Relaxed surfaces of TaNb2C2 (Immm)

Miller indices refer to the conventional cell with roughly a = 3.1 Å, b = 4.4 Å, c = 9.4 Å. A slab's termination, or an adsorbate's site, needn't be the most stable one. Unless it was free, the lattice is the bulk crystal's, which may come from another functional.

A (010) slab (8 C, 8 Nb and 4 Ta atoms), relaxed in RPBE:
20
Lattice="3.1341 0 0 0 9.4173 0 0 0 21.6703" pbc="T T F"
C 1.567 1.578 7.327
C 1.567 7.84 7.327
Ta 0 0 7.578
Nb 0 2.992 7.577
Nb 0 6.426 7.577
Nb 1.567 1.616 9.737
C 0 3.136 9.712
Ta 1.567 4.709 9.726
C 0 6.282 9.712
Nb 1.567 7.801 9.737
Ta 0 0 11.944
Nb 0 3.092 11.934
Nb 0 6.325 11.934
C 1.567 1.573 11.959
C 1.567 7.844 11.959
Nb 1.567 1.717 14.093
Ta 1.567 4.709 14.093
Nb 1.567 7.7 14.093
C 0 3.131 14.343
C 0 6.286 14.343

A (010) slab with OH added as an adsorbate (16 C, 1 H, 16 Nb, 1 O and 8 Ta atoms), relaxed in RPBE with the first 20 atoms held:
42
Lattice="6.2682 0 0 0 9.4173 0 0 0 21.6703" pbc="T T F"
C 1.567 1.578 6.077
C 4.701 1.578 6.077
C 1.567 7.84 6.077
C 4.701 7.84 6.077
Ta 0 0 6.328
Ta 3.134 0 6.328
Nb 0 2.992 6.327
Nb 3.134 2.992 6.327
Nb 0 6.426 6.327
Nb 3.134 6.426 6.327
Nb 1.567 1.616 8.487
Nb 4.701 1.616 8.487
C 0 3.136 8.462
C 3.134 3.136 8.462
Ta 1.567 4.709 8.476
Ta 4.701 4.709 8.476
C 0 6.282 8.462
C 3.134 6.282 8.462
Nb 1.567 7.801 8.487
Nb 4.701 7.801 8.487
Ta 0.01 0 10.717
Ta 3.124 0 10.724
C 1.565 1.575 10.726
C 4.7 1.57 10.685
Nb 0.013 3.092 10.684
Nb 3.118 3.092 10.685
Nb 0.014 6.326 10.684
Nb 3.118 6.325 10.685
C 1.565 7.843 10.726
C 4.7 7.847 10.685
Nb 4.698 1.75 12.796
Ta 1.566 4.708 12.819
Ta 4.699 4.709 12.829
Nb 4.698 7.667 12.796
Nb 1.562 1.656 12.904
Nb 1.562 7.761 12.905
C 0.009 3.127 13.075
C 3.119 3.13 13.069
C 0.009 6.29 13.074
C 3.119 6.287 13.069
O 1.562 0 14.346
H 0.712 9.416 14.823

A (010) slab with OH added as an adsorbate (16 C, 1 H, 16 Nb, 1 O and 8 Ta atoms), relaxed in RPBE with the first 20 atoms held:
42
Lattice="6.2682 0 0 0 9.4173 0 0 0 21.6703" pbc="T T F"
C 1.567 1.578 6.077
C 4.701 1.578 6.077
C 1.567 7.84 6.077
C 4.701 7.84 6.077
Ta 0 0 6.328
Ta 3.134 0 6.328
Nb 0 2.992 6.327
Nb 3.134 2.992 6.327
Nb 0 6.426 6.327
Nb 3.134 6.426 6.327
Nb 1.567 1.616 8.487
Nb 4.701 1.616 8.487
C 0 3.136 8.462
C 3.134 3.136 8.462
Ta 1.567 4.709 8.476
Ta 4.701 4.709 8.476
C 0 6.282 8.462
C 3.134 6.282 8.462
Nb 1.567 7.801 8.487
Nb 4.701 7.801 8.487
Ta 0 0 10.652
Ta 3.134 0 10.722
C 1.566 1.57 10.722
C 4.703 1.571 10.722
Nb 0.001 3.09 10.681
Nb 3.134 3.087 10.681
Nb 0.001 6.327 10.681
Nb 3.134 6.33 10.681
C 1.566 7.847 10.722
C 4.703 7.847 10.722
Ta 1.578 4.709 12.808
Ta 4.691 4.709 12.81
Nb 1.525 1.682 12.863
Nb 4.74 1.689 12.861
Nb 1.525 7.735 12.863
Nb 4.74 7.728 12.861
C 3.134 3.093 13.059
C 0.001 3.155 13.053
C 0.001 6.262 13.053
C 3.134 6.324 13.059
O 0.065 0.001 13.991
H 0.08 0.001 14.967
